Relaxed structures from a DFT study of the Al-terminated θ-CuAl2(110) / 3.3 Cl atoms per nm² / Al2-terminated θ-CuAl2(110) junction

They can include metastable forms and reference structures, such as a clean host or a free molecule. Learned potentials proposed many of the starting structures, and made any amorphous part.

The stack (Al70Cl2Cu38), relaxed in r2SCAN under constraints:
110
Lattice="8.357 0 0 -4.0471 7.3117 0 0 0 39" pbc="T T F"
Al 3.536 1.273 6.5
Al -0.599 3.71 6.5
Al 3.624 6.147 6.5
Cu 1.425 0.054 7.27
Cu -0.642 1.273 7.27
Cu 5.647 2.492 7.27
Cu 3.58 3.71 7.27
Cu 1.512 4.929 7.27
Cu -0.555 6.147 7.27
Al 5.603 0.054 8.041
Al 1.469 2.492 8.041
Al -2.666 4.929 8.041
Al 0 0 9.392
Al 2.85 0.109 9.392
Al 4.222 2.437 9.392
Al -1.285 2.546 9.392
Al 0.088 4.874 9.392
Al 2.937 4.983 9.392
Al 5.603 0.054 10.744
Al 1.469 2.492 10.744
Al -2.666 4.929 10.744
Cu 1.418 0.059 11.496
Cu -0.646 1.27 11.494
Cu 5.641 2.494 11.502
Cu 3.573 3.715 11.488
Cu 1.511 4.933 11.487
Cu -0.558 6.152 11.505
Al 3.524 1.283 12.243
Al -0.596 3.709 12.233
Al 3.616 6.144 12.271
Al 6.29 1.208 13.58
Al 0.773 1.34 13.607
Al 2.15 3.679 13.604
Al 4.986 3.779 13.577
Al -2.003 6.101 13.582
Al 0.871 6.189 13.59
Al 3.466 1.312 14.906
Al -0.564 3.684 14.887
Al 3.602 6.146 14.963
Cu 1.386 0.024 15.729
Cu -0.658 1.259 15.744
Cu 5.659 2.49 15.658
Cu 3.595 3.741 15.733
Cu -0.575 6.157 15.672
Cu 1.478 4.919 15.773
Al 5.537 0.079 16.244
Al -2.617 4.896 16.276
Al 1.449 2.467 16.425
Al 2.909 0.154 17.755
Al 4.35 2.357 17.768
Al -1.322 2.633 17.833
Al 2.662 4.485 17.901
Al -0.027 4.94 17.888
Cu 0.474 0.843 18.024
Cl 3.138 6.535 18.693
Cu 2.249 2.322 19.069
Cl 5.564 4.967 19.734
Al -2.468 7.245 20.133
Al 5.436 1.846 20.246
Al -0.096 2.063 20.218
Al 0.184 6.843 20.154
Al 1.305 4.278 20.316
Al 2.79 2.059 21.543
Al -1.397 4.42 21.627
Al 2.781 6.88 21.8
Cu 0.618 0.743 22.295
Cu 6.902 2.013 22.32
Cu 0.702 5.615 22.337
Cu -1.322 6.888 22.308
Cu 4.844 3.202 22.396
Cu 2.792 4.45 22.387
Al 0.711 3.164 23.129
Al 4.91 5.647 23.121
Al 4.763 0.792 23.164
Al 2.033 0.813 24.442
Al 7.567 0.735 24.456
Al 3.407 3.15 24.48
Al 6.287 3.275 24.474
Al -0.724 5.609 24.464
Al 2.126 5.728 24.482
Al 4.79 0.785 25.832
Al 0.659 3.219 25.82
Al 4.892 5.662 25.81
Cu 0.614 0.785 26.562
Cu 6.904 2.004 26.562
Cu 4.836 3.222 26.562
Cu 2.769 4.441 26.562
Cu 0.702 5.659 26.562
Cu -1.366 6.878 26.562
Al 2.725 2.004 27.332
Al -1.409 4.441 27.332
Al 2.813 6.878 27.332
Al 5.479 1.949 28.683
Al -0.028 2.058 28.683
Al 1.344 4.387 28.683
Al 4.194 4.495 28.683
Al -2.791 6.824 28.683
Al 0.059 6.932 28.683
Al 2.725 2.004 30.035
Al -1.409 4.441 30.035
Al 2.813 6.878 30.035
Cu 0.614 0.785 30.805
Cu 6.904 2.004 30.805
Cu 4.836 3.222 30.805
Cu 2.769 4.441 30.805
Cu 0.702 5.659 30.805
Cu -1.366 6.878 30.805
Al 4.793 0.785 31.576
Al 0.658 3.222 31.576
Al 4.88 5.659 31.576

The stack (Al68Cl2Cu37), relaxed in r2SCAN under constraints:
107
Lattice="8.357 0 0 -4.0471 7.3117 0 0 0 39" pbc="T T F"
Al 3.536 1.273 6.5
Al -0.599 3.71 6.5
Al 3.624 6.147 6.5
Cu 1.425 0.054 7.27
Cu -0.642 1.273 7.27
Cu 5.647 2.492 7.27
Cu 3.58 3.71 7.27
Cu 1.512 4.929 7.27
Cu -0.555 6.147 7.27
Al 5.603 0.054 8.041
Al 1.469 2.492 8.041
Al -2.666 4.929 8.041
Al 0 0 9.392
Al 2.85 0.109 9.392
Al 4.222 2.437 9.392
Al -1.285 2.546 9.392
Al 0.088 4.874 9.392
Al 2.937 4.983 9.392
Al 5.603 0.054 10.744
Al 1.469 2.492 10.744
Al -2.666 4.929 10.744
Cu 1.426 0.054 11.519
Cu -0.632 1.285 11.511
Cu 5.673 2.498 11.506
Cu 3.588 3.713 11.497
Cu 1.494 4.916 11.491
Cu -0.563 6.132 11.5
Al 3.547 1.279 12.137
Al 3.61 6.149 12.138
Al -0.596 3.704 12.326
Al 6.271 1.241 13.632
Al 2.196 3.653 13.598
Al 4.977 3.722 13.624
Al -1.981 6.096 13.615
Al 0.912 6.15 13.605
Al 0.759 1.325 13.655
Al 3.488 1.283 14.761
Al 3.622 6.121 14.764
Al -0.518 3.665 15.023
Cu -0.496 6.145 15.651
Cu 1.44 0.092 15.783
Cu 7.658 1.253 15.762
Cu 5.505 2.496 15.776
Cu 1.638 4.779 15.762
Al -2.584 4.937 16.172
Al 1.564 7.257 16.266
Al 3.551 3.643 16.81
Al 1.202 2.439 16.893
Cu 3.566 1.066 17.193
Cu 3.75 6.216 17.205
Al 6.555 1.838 17.975
Al -2.488 7.287 18.226
Cl -1.835 4.811 18.491
Cl 1.015 5.214 18.905
Al 4.728 0.195 19.25
Al 3.078 2.32 19.35
Al 4.372 4.651 19.399
Al 3.439 7.158 19.545
Al 0.346 2.19 19.596
Al 5.97 2.316 20.691
Al -2.37 7.202 20.939
Al 1.742 4.738 21.068
Cu 3.838 1.059 21.478
Cu 1.786 2.336 21.583
Cu -2.393 4.708 21.623
Cu 3.893 5.876 21.579
Cu 1.86 7.2 21.571
Cu -0.348 3.491 21.667
Al -0.374 1.076 22.341
Al -0.309 5.966 22.341
Al 3.909 3.46 22.362
Al 2.396 1.028 23.675
Al 5.208 1.104 23.683
Al -1.772 3.435 23.734
Al 1.113 3.577 23.727
Al 2.465 5.91 23.707
Al -3.054 6.023 23.704
Al -0.382 1.076 25.047
Al -0.299 5.964 25.038
Al 3.836 3.517 25.067
Cu 3.791 1.081 25.798
Cu 1.724 2.3 25.798
Cu -0.343 3.519 25.798
Cu -2.411 4.737 25.798
Cu 3.879 5.956 25.798
Cu 1.812 7.174 25.798
Al 5.902 2.3 26.568
Al 1.768 4.737 26.568
Al -2.367 7.174 26.568
Al 0.299 2.246 27.92
Al 3.149 2.354 27.92
Al 4.521 4.683 27.92
Al -0.986 4.792 27.92
Al 0.387 7.12 27.92
Al 3.236 7.229 27.92
Al 5.902 2.3 29.271
Al 1.768 4.737 29.271
Al -2.367 7.174 29.271
Cu 3.791 1.081 30.042
Cu 1.724 2.3 30.042
Cu -0.343 3.519 30.042
Cu -2.411 4.737 30.042
Cu 3.879 5.956 30.042
Cu 1.812 7.174 30.042
Al -0.387 1.081 30.812
Al 3.835 3.519 30.812
Al -0.3 5.956 30.812

The stack (Al68Cl2Cu37), relaxed in r2SCAN under constraints:
107
Lattice="8.357 0 0 -4.0471 7.3117 0 0 0 39" pbc="T T F"
Al 3.536 1.273 6.5
Al -0.599 3.71 6.5
Al 3.624 6.147 6.5
Cu 1.425 0.054 7.27
Cu -0.642 1.273 7.27
Cu 5.647 2.492 7.27
Cu 3.58 3.71 7.27
Cu 1.512 4.929 7.27
Cu -0.555 6.147 7.27
Al 5.603 0.054 8.041
Al 1.469 2.492 8.041
Al -2.666 4.929 8.041
Al 0 0 9.392
Al 2.85 0.109 9.392
Al 4.222 2.437 9.392
Al -1.285 2.546 9.392
Al 0.088 4.874 9.392
Al 2.937 4.983 9.392
Al 5.603 0.054 10.744
Al 1.469 2.492 10.744
Al -2.666 4.929 10.744
Cu 1.416 0.048 11.519
Cu -0.633 1.297 11.502
Cu 5.667 2.51 11.502
Cu 3.583 3.719 11.51
Cu 1.495 4.908 11.509
Cu -0.56 6.126 11.502
Al 3.538 1.276 12.096
Al 3.602 6.153 12.146
Al -0.583 3.702 12.352
Al 6.31 1.221 13.615
Al 0.784 1.329 13.64
Al 2.2 3.659 13.647
Al 4.984 3.741 13.619
Al -1.948 6.114 13.613
Al 0.92 6.162 13.614
Al 3.597 1.219 14.728
Al 3.636 6.2 14.752
Al -0.511 3.646 15.047
Cu 5.613 2.458 15.689
Cu -0.455 6.182 15.697
Cu 1.493 0.109 15.762
Cu -0.659 1.191 15.805
Cu 1.626 4.905 15.779
Al -2.561 4.966 16.096
Al 3.59 3.6 16.339
Al 5.612 0.063 16.66
Al 1.206 2.512 16.837
Cu 3.398 1.226 17.163
Cu 3.761 6.026 17.2
Al 1.188 0.141 18.21
Al 1.661 4.878 18.221
Cl 6.311 2.802 18.63
Cl -0.618 5.439 18.776
Al 4.281 0.211 19.258
Al 2.799 2.526 19.279
Al 2.918 7.158 19.339
Al 0.062 2.222 19.527
Al 4.194 4.838 19.492
Al 1.464 0.07 20.856
Al 5.686 2.599 20.92
Al 1.619 4.955 20.957
Cu 5.634 0.122 21.447
Cu 3.586 1.332 21.436
Cu 1.507 2.525 21.534
Cu -0.538 3.748 21.62
Cu -2.626 4.967 21.585
Cu 3.677 6.181 21.596
Al -0.609 1.3 22.286
Al -0.503 6.2 22.288
Al 3.62 3.738 22.36
Al 2.192 1.256 23.639
Al 4.992 1.334 23.634
Al -1.985 3.657 23.686
Al 0.911 3.793 23.677
Al 2.243 6.151 23.651
Al -3.248 6.257 23.672
Al -0.572 1.304 25
Al 3.641 3.741 25.036
Al -0.484 6.192 24.988
Cu 5.671 0.085 25.754
Cu 3.603 1.304 25.754
Cu 1.536 2.523 25.754
Cu -0.531 3.741 25.754
Cu -2.599 4.96 25.754
Cu 3.691 6.179 25.754
Al 1.492 0.085 26.524
Al 5.715 2.523 26.524
Al 1.58 4.96 26.524
Al 4.246 0.031 27.876
Al 7.096 0.14 27.876
Al 0.111 2.468 27.876
Al 2.961 2.577 27.876
Al 4.333 4.906 27.876
Al -1.174 5.014 27.876
Al 1.492 0.085 29.227
Al 5.715 2.523 29.227
Al 1.58 4.96 29.227
Cu 5.671 0.085 29.998
Cu 3.603 1.304 29.998
Cu 1.536 2.523 29.998
Cu -0.531 3.741 29.998
Cu -2.599 4.96 29.998
Cu 3.691 6.179 29.998
Al -0.575 1.304 30.768
Al 3.647 3.741 30.768
Al -0.487 6.179 30.768

The stack (Al66Cl2Cu36), relaxed in r2SCAN under constraints:
104
Lattice="8.357 0 0 -4.0471 7.3117 0 0 0 39" pbc="T T F"
Al 3.536 1.273 6.5
Al -0.599 3.71 6.5
Al 3.624 6.147 6.5
Cu 1.425 0.054 7.27
Cu -0.642 1.273 7.27
Cu 5.647 2.492 7.27
Cu 3.58 3.71 7.27
Cu 1.512 4.929 7.27
Cu -0.555 6.147 7.27
Al 5.603 0.054 8.041
Al 1.469 2.492 8.041
Al -2.666 4.929 8.041
Al 0 0 9.392
Al 2.85 0.109 9.392
Al 4.222 2.437 9.392
Al -1.285 2.546 9.392
Al 0.088 4.874 9.392
Al 2.937 4.983 9.392
Al 5.603 0.054 10.744
Al 1.469 2.492 10.744
Al -2.666 4.929 10.744
Cu 1.424 0.055 11.509
Cu -0.641 1.309 11.508
Cu 5.671 2.514 11.499
Cu 3.579 3.71 11.501
Cu 1.488 4.907 11.499
Cu -0.557 6.113 11.508
Al 3.55 1.266 12.08
Al 3.61 6.154 12.08
Al -0.599 3.711 12.41
Al 0.757 1.271 13.632
Al 2.189 3.683 13.634
Al 4.97 3.745 13.632
Al -1.955 6.155 13.632
Al 6.297 1.245 13.67
Al 0.861 6.182 13.668
Al 3.6 1.293 14.695
Al 3.557 6.137 14.695
Al -0.6 3.715 15.111
Cu -0.588 1.128 15.774
Cu 5.554 2.541 15.766
Cu 1.602 4.888 15.765
Cu -0.612 6.301 15.773
Al 1.458 2.369 16.116
Al -2.658 5.061 16.116
Al 5.602 0.059 16.507
Al 3.578 3.715 16.83
Cu 3.507 1.262 17.102
Cu 3.65 6.168 17.103
Al 1.423 0.06 17.633
Cl 6.942 2.356 18.697
Cl 0.215 5.077 18.699
Al 4.22 0.046 19.101
Al 6.985 0.077 19.1
Al 2.856 2.496 19.215
Al 4.298 4.935 19.217
Al 1.424 0.063 20.395
Al 5.656 2.565 20.645
Al 1.502 4.872 20.647
Cu 5.602 0.063 21.221
Cu 3.555 1.276 21.266
Cu 1.468 2.479 21.296
Cu -2.667 4.959 21.296
Cu 3.602 6.161 21.265
Cu -0.6 3.718 21.479
Al -0.622 1.261 22.054
Al 3.579 3.718 22.144
Al -0.578 6.176 22.055
Al 2.126 1.215 23.406
Al 4.943 1.295 23.404
Al 6.257 3.657 23.447
Al 0.898 3.785 23.447
Al 2.213 6.146 23.405
Al -3.328 6.226 23.405
Al -0.643 1.276 24.757
Al 3.576 3.723 24.842
Al -0.561 6.169 24.757
Cu 5.6 0.066 25.52
Cu 3.533 1.285 25.52
Cu 1.465 2.504 25.52
Cu -0.602 3.722 25.52
Cu -2.669 4.941 25.52
Cu 3.62 6.159 25.52
Al 1.422 0.066 26.29
Al 5.644 2.504 26.29
Al 1.509 4.941 26.29
Al 4.175 0.012 27.642
Al 7.025 0.121 27.642
Al 0.041 2.449 27.642
Al 2.89 2.558 27.642
Al 4.263 4.886 27.642
Al -1.244 4.995 27.642
Al 1.422 0.066 28.993
Al 5.644 2.504 28.993
Al 1.509 4.941 28.993
Cu 5.6 0.066 29.764
Cu 3.533 1.285 29.764
Cu 1.465 2.504 29.764
Cu -0.602 3.722 29.764
Cu -2.669 4.941 29.764
Cu 3.62 6.159 29.764
Al -0.646 1.285 30.534
Al 3.577 3.722 30.534
Al -0.558 6.159 30.534

The stack (Al70Cl2Cu38), relaxed in r2SCAN under constraints:
110
Lattice="8.357 0 0 -4.0471 7.3117 0 0 0 39" pbc="T T F"
Al 3.536 1.273 6.5
Al -0.599 3.71 6.5
Al 3.624 6.147 6.5
Cu 1.425 0.054 7.27
Cu -0.642 1.273 7.27
Cu 5.647 2.492 7.27
Cu 3.58 3.71 7.27
Cu 1.512 4.929 7.27
Cu -0.555 6.147 7.27
Al 5.603 0.054 8.041
Al 1.469 2.492 8.041
Al -2.666 4.929 8.041
Al 0 0 9.392
Al 2.85 0.109 9.392
Al 4.222 2.437 9.392
Al -1.285 2.546 9.392
Al 0.088 4.874 9.392
Al 2.937 4.983 9.392
Al 5.603 0.054 10.744
Al 1.469 2.492 10.744
Al -2.666 4.929 10.744
Cu 1.423 0.054 11.507
Cu -0.637 1.269 11.495
Cu 5.652 2.493 11.504
Cu 3.58 3.712 11.5
Cu 1.52 4.925 11.485
Cu -0.554 6.144 11.497
Al 3.532 1.276 12.225
Al -0.586 3.705 12.228
Al 3.631 6.142 12.267
Al 6.315 1.201 13.577
Al 0.783 1.306 13.635
Al 2.166 3.651 13.613
Al 4.996 3.766 13.595
Al -1.999 6.087 13.586
Al 0.895 6.192 13.559
Al 3.476 1.303 14.89
Al -0.526 3.649 14.874
Al 3.645 6.135 14.947
Cu 5.66 2.467 15.649
Cu -0.552 6.155 15.619
Cu 1.546 4.954 15.705
Cu 1.42 0.007 15.835
Cu -0.646 1.218 15.769
Cu 3.614 3.725 15.806
Al 5.547 0.075 16.202
Al -2.579 4.862 16.248
Al 1.464 2.489 16.426
Al -0.038 4.841 17.615
Al 4.253 2.298 17.79
Al -1.366 2.56 17.793
Al 3.007 0.045 17.886
Al 0.346 0.522 18.013
Al 2.616 4.425 17.952
Cu 0.853 3.038 19.007
Cl 2.877 6.465 18.985
Cl -2.682 4.976 19.685
Cu -0.715 1.53 20.109
Al 5.522 2.686 20.123
Al -0.46 5.798 20.098
Al 1.705 0.827 20.329
Al 2.916 3.128 20.371
Al 0.302 3.255 21.584
Al 4.269 0.77 21.765
Al 4.463 5.626 21.982
Cu 6.479 1.981 22.297
Cu 0.175 0.749 22.367
Cu 4.405 3.197 22.427
Cu 2.359 4.444 22.45
Cu 0.274 5.633 22.388
Cu -1.804 6.839 22.453
Al 2.35 6.889 23.139
Al 2.248 2.003 23.2
Al -1.783 4.371 23.189
Al 5.076 1.923 24.507
Al -0.466 2.02 24.488
Al 0.912 4.354 24.521
Al -3.228 6.825 24.546
Al -0.36 6.914 24.527
Al 3.771 4.465 24.56
Al 2.31 1.976 25.873
Al -1.819 4.407 25.867
Al 2.387 6.863 25.856
Cu 0.198 0.758 26.618
Cu 6.488 1.977 26.618
Cu 4.421 3.195 26.618
Cu 2.353 4.414 26.618
Cu 0.286 5.633 26.618
Cu -1.781 6.851 26.618
Al 4.377 0.758 27.388
Al 0.242 3.195 27.388
Al 4.464 5.633 27.388
Al 7.13 0.704 28.739
Al 1.623 0.812 28.739
Al 2.996 3.141 28.739
Al 5.846 3.25 28.739
Al -1.139 5.578 28.739
Al 1.711 5.687 28.739
Al 4.377 0.758 30.091
Al 0.242 3.195 30.091
Al 4.464 5.633 30.091
Cu 0.198 0.758 30.861
Cu 6.488 1.977 30.861
Cu 4.421 3.195 30.861
Cu 2.353 4.414 30.861
Cu 0.286 5.633 30.861
Cu -1.781 6.851 30.861
Al 2.309 1.977 31.632
Al -1.825 4.414 31.632
Al 2.397 6.851 31.632

The stack (Al68Cl2Cu37), relaxed in r2SCAN under constraints:
107
Lattice="8.357 0 0 -4.0471 7.3117 0 0 0 39" pbc="T T F"
Al 3.536 1.273 6.5
Al -0.599 3.71 6.5
Al 3.624 6.147 6.5
Cu 1.425 0.054 7.27
Cu -0.642 1.273 7.27
Cu 5.647 2.492 7.27
Cu 3.58 3.71 7.27
Cu 1.512 4.929 7.27
Cu -0.555 6.147 7.27
Al 5.603 0.054 8.041
Al 1.469 2.492 8.041
Al -2.666 4.929 8.041
Al 0 0 9.392
Al 2.85 0.109 9.392
Al 4.222 2.437 9.392
Al -1.285 2.546 9.392
Al 0.088 4.874 9.392
Al 2.937 4.983 9.392
Al 5.603 0.054 10.744
Al 1.469 2.492 10.744
Al -2.666 4.929 10.744
Cu 1.439 0.07 11.495
Cu -0.642 1.264 11.511
Cu 5.626 2.47 11.519
Cu 3.569 3.686 11.509
Cu 1.524 4.937 11.507
Cu -0.543 6.171 11.495
Al -0.597 3.714 12.093
Al 3.64 6.138 12.172
Al 3.515 1.274 12.355
Al 6.313 1.236 13.609
Al 0.815 1.298 13.63
Al 2.157 3.683 13.644
Al 4.982 3.792 13.609
Al -1.958 6.109 13.602
Al 0.841 6.176 13.62
Al -0.532 3.681 14.714
Al 3.67 6.127 14.774
Al 3.492 1.351 15.054
Cu -0.596 1.351 15.744
Cu 5.697 2.61 15.68
Cu 3.554 3.762 15.774
Cu 1.456 4.934 15.838
Cu -2.668 7.302 15.805
Al 5.669 0.141 16.087
Al -0.612 6.111 16.076
Al 1.54 2.445 16.661
Al 5.541 4.898 16.762
Cu -0.62 3.666 17.145
Cu 3.414 6.211 17.239
Al -0.439 1.155 18.182
Al 3.3 3.854 18.212
Cl -0.547 6.923 18.602
Cl 5.01 2.179 18.773
Al 0.793 3.659 19.294
Al -1.916 3.889 19.275
Al 4.808 6.063 19.359
Al 2.144 6.024 19.517
Al 1.877 1.136 19.569
Al -0.713 1.341 20.837
Al 3.495 3.827 20.974
Al -0.549 6.253 20.963
Cu -0.632 3.803 21.457
Cu -2.685 5.007 21.462
Cu 5.559 0.131 21.599
Cu 3.476 1.357 21.627
Cu 1.414 2.564 21.56
Cu 3.571 6.236 21.603
Al 1.357 0.126 22.31
Al 5.611 2.577 22.294
Al 1.464 4.999 22.369
Al 4.096 0.056 23.699
Al 6.98 0.205 23.686
Al -0.032 2.548 23.656
Al 2.815 2.649 23.689
Al -1.316 5.037 23.65
Al 4.227 4.96 23.662
Al 1.345 0.152 25.018
Al 5.581 2.595 24.993
Al 1.438 5.018 25.043
Cu 5.528 0.148 25.766
Cu 3.46 1.367 25.766
Cu 1.393 2.585 25.766
Cu -0.674 3.804 25.766
Cu -2.742 5.023 25.766
Cu 3.548 6.241 25.766
Al -0.718 1.367 26.536
Al 3.504 3.804 26.536
Al -0.63 6.241 26.536
Al 2.036 1.312 27.887
Al 4.885 1.421 27.887
Al 6.258 3.75 27.887
Al 0.751 3.858 27.887
Al 2.123 6.187 27.887
Al -3.384 6.296 27.887
Al -0.718 1.367 29.239
Al 3.504 3.804 29.239
Al -0.63 6.241 29.239
Cu 5.528 0.148 30.009
Cu 3.46 1.367 30.009
Cu 1.393 2.585 30.009
Cu -0.674 3.804 30.009
Cu -2.742 5.023 30.009
Cu 3.548 6.241 30.009
Al 1.349 0.148 30.78
Al 5.572 2.585 30.78
Al 1.437 5.023 30.78

The stack (Al70Cl2Cu38), relaxed in r2SCAN under constraints:
110
Lattice="8.357 0 0 -4.0471 7.3117 0 0 0 39" pbc="T T F"
Al 3.536 1.273 6.5
Al -0.599 3.71 6.5
Al 3.624 6.147 6.5
Cu 1.425 0.054 7.27
Cu -0.642 1.273 7.27
Cu 5.647 2.492 7.27
Cu 3.58 3.71 7.27
Cu 1.512 4.929 7.27
Cu -0.555 6.147 7.27
Al 5.603 0.054 8.041
Al 1.469 2.492 8.041
Al -2.666 4.929 8.041
Al 0 0 9.392
Al 2.85 0.109 9.392
Al 4.222 2.437 9.392
Al -1.285 2.546 9.392
Al 0.088 4.874 9.392
Al 2.937 4.983 9.392
Al 5.603 0.054 10.744
Al 1.469 2.492 10.744
Al -2.666 4.929 10.744
Cu 1.421 0.055 11.506
Cu -0.639 1.269 11.497
Cu 5.651 2.495 11.503
Cu 3.579 3.714 11.5
Cu 1.52 4.928 11.487
Cu -0.556 6.145 11.498
Al 3.532 1.278 12.217
Al -0.587 3.706 12.227
Al 3.631 6.143 12.274
Al 6.311 1.213 13.582
Al 0.777 1.319 13.631
Al 2.164 3.659 13.617
Al 4.99 3.771 13.597
Al -2.005 6.089 13.583
Al 0.894 6.197 13.56
Al 3.476 1.312 14.878
Al -0.541 3.663 14.875
Al 3.635 6.149 14.956
Cu -0.557 6.151 15.615
Cu 5.646 2.48 15.657
Cu 1.537 4.962 15.717
Cu 1.416 0.02 15.808
Cu -0.656 1.247 15.778
Cu 3.609 3.735 15.809
Al 5.538 0.089 16.191
Al -2.588 4.877 16.271
Al 1.466 2.504 16.406
Al -0.046 4.843 17.648
Al 3.01 0.033 17.844
Al 4.239 2.3 17.835
Al -1.434 2.606 17.83
Al 0.366 0.554 17.964
Al 2.599 4.421 17.953
Cu 0.826 3.009 19.046
Cl 2.846 6.529 18.954
Cl -2.721 5.006 19.733
Cu 5.395 2.562 20.008
Al -0.548 5.859 20.122
Al 1.795 0.883 20.246
Al 7.52 1.467 20.231
Al 3.001 3.206 20.355
Al 0.446 3.439 21.584
Al 4.463 0.952 21.66
Al 4.632 5.749 21.885
Cu 0.304 0.871 22.341
Cu 0.442 5.827 22.337
Cu 6.62 2.173 22.352
Cu 4.542 3.331 22.431
Cu 2.512 4.588 22.4
Cu -1.638 7.012 22.385
Al 2.505 7.025 23.125
Al 2.393 2.14 23.17
Al -1.633 4.559 23.172
Al 5.207 2.049 24.501
Al -0.307 2.175 24.471
Al 1.061 4.515 24.479
Al 3.908 4.617 24.526
Al -3.077 6.964 24.505
Al -0.229 7.046 24.496
Al 2.45 2.119 25.848
Al 2.529 7.005 25.837
Al -1.678 4.557 25.851
Cu 0.339 0.902 26.592
Cu 6.629 2.121 26.592
Cu 4.561 3.34 26.592
Cu 2.494 4.558 26.592
Cu 0.427 5.777 26.592
Cu -1.641 6.995 26.592
Al 4.517 0.902 27.362
Al 0.383 3.34 27.362
Al 4.605 5.777 27.362
Al 7.271 0.848 28.714
Al 1.764 0.957 28.714
Al 3.136 3.285 28.714
Al 5.986 3.394 28.714
Al -0.998 5.722 28.714
Al 1.851 5.831 28.714
Al 4.517 0.902 30.065
Al 0.383 3.34 30.065
Al 4.605 5.777 30.065
Cu 0.339 0.902 30.836
Cu 6.629 2.121 30.836
Cu 4.561 3.34 30.836
Cu 2.494 4.558 30.836
Cu 0.427 5.777 30.836
Cu -1.641 6.995 30.836
Al 2.45 2.121 31.606
Al -1.685 4.558 31.606
Al 2.538 6.995 31.606

The stack (Al70Cl2Cu38), relaxed in r2SCAN under constraints:
110
Lattice="8.357 0 0 -4.0471 7.3117 0 0 0 39" pbc="T T F"
Al 3.536 1.273 6.5
Al -0.599 3.71 6.5
Al 3.624 6.147 6.5
Cu 1.425 0.054 7.27
Cu -0.642 1.273 7.27
Cu 5.647 2.492 7.27
Cu 3.58 3.71 7.27
Cu 1.512 4.929 7.27
Cu -0.555 6.147 7.27
Al 5.603 0.054 8.041
Al 1.469 2.492 8.041
Al -2.666 4.929 8.041
Al 0 0 9.392
Al 2.85 0.109 9.392
Al 4.222 2.437 9.392
Al -1.285 2.546 9.392
Al 0.088 4.874 9.392
Al 2.937 4.983 9.392
Al 5.603 0.054 10.744
Al 1.469 2.492 10.744
Al -2.666 4.929 10.744
Cu 1.428 0.058 11.511
Cu -0.638 1.273 11.489
Cu 5.646 2.503 11.487
Cu 3.576 3.712 11.506
Cu 1.508 4.92 11.498
Cu -0.559 6.152 11.497
Al -0.6 3.71 12.25
Al 3.526 1.297 12.288
Al 3.632 6.132 12.272
Al 6.271 1.248 13.527
Al 0.89 6.191 13.545
Al 0.82 1.351 13.591
Al 4.978 3.769 13.625
Al -2.007 6.095 13.603
Al 2.194 3.694 13.653
Al -0.596 3.73 14.928
Al 3.444 1.375 15.01
Al 3.717 6.085 14.981
Cu -0.65 1.228 15.557
Cu -0.545 6.199 15.586
Cu 5.623 2.516 15.69
Cu 1.55 4.97 15.745
Cu 1.429 0.062 15.832
Al 5.589 0.09 16.039
Cu 3.613 3.757 16.023
Al 1.395 2.506 16.509
Al -2.552 4.989 16.601
Al -1.167 2.416 17.55
Al -0.038 4.996 17.64
Al 2.499 4.556 18.125
Al 0.974 0.316 18.23
Al 4.625 2.967 18.203
Cl 4.149 0.871 18.792
Cl 3.152 6.659 18.867
Cu 0.632 2.83 19.056
Cu -1.636 4.061 19.192
Al 0.541 5.236 20.229
Al -2.048 6.099 20.432
Al 2.477 3.329 20.578
Al 0.971 1.162 20.754
Al 5.061 3.742 20.807
Al -0.632 3.282 21.606
Al 3.567 1.07 22.039
Al 3.74 5.886 22.071
Cu 1.553 4.68 22.506
Cu -0.476 5.899 22.473
Cu 7.769 1.008 22.66
Cu 5.703 2.232 22.683
Cu -2.533 7.108 22.727
Cu 3.632 3.477 22.777
Al 1.608 7.107 23.33
Al 1.452 2.302 23.462
Al -2.488 4.651 23.468
Al 0.18 4.68 24.705
Al 4.284 2.185 24.803
Al -1.201 2.329 24.763
Al 2.979 4.782 24.772
Al 4.383 7.079 24.785
Al -1.102 7.164 24.759
Al 1.542 2.27 26.133
Al -2.591 4.706 26.138
Al 1.623 7.132 26.053
Cu -0.57 1.049 26.857
Cu 5.72 2.268 26.857
Cu 3.653 3.487 26.857
Cu 1.585 4.705 26.857
Cu -0.482 5.924 26.857
Cu -2.549 7.142 26.857
Al 3.609 1.049 27.627
Al -0.526 3.487 27.627
Al 3.696 5.924 27.627
Al 6.362 0.995 28.978
Al 0.855 1.104 28.978
Al 2.228 3.432 28.978
Al 5.078 3.541 28.978
Al -1.907 5.869 28.978
Al 0.943 5.978 28.978
Al 3.609 1.049 30.33
Al -0.526 3.487 30.33
Al 3.696 5.924 30.33
Cu -0.57 1.049 31.1
Cu 5.72 2.268 31.1
Cu 3.653 3.487 31.1
Cu 1.585 4.705 31.1
Cu -0.482 5.924 31.1
Cu -2.549 7.142 31.1
Al 1.541 2.268 31.871
Al -2.593 4.705 31.871
Al 1.629 7.142 31.871
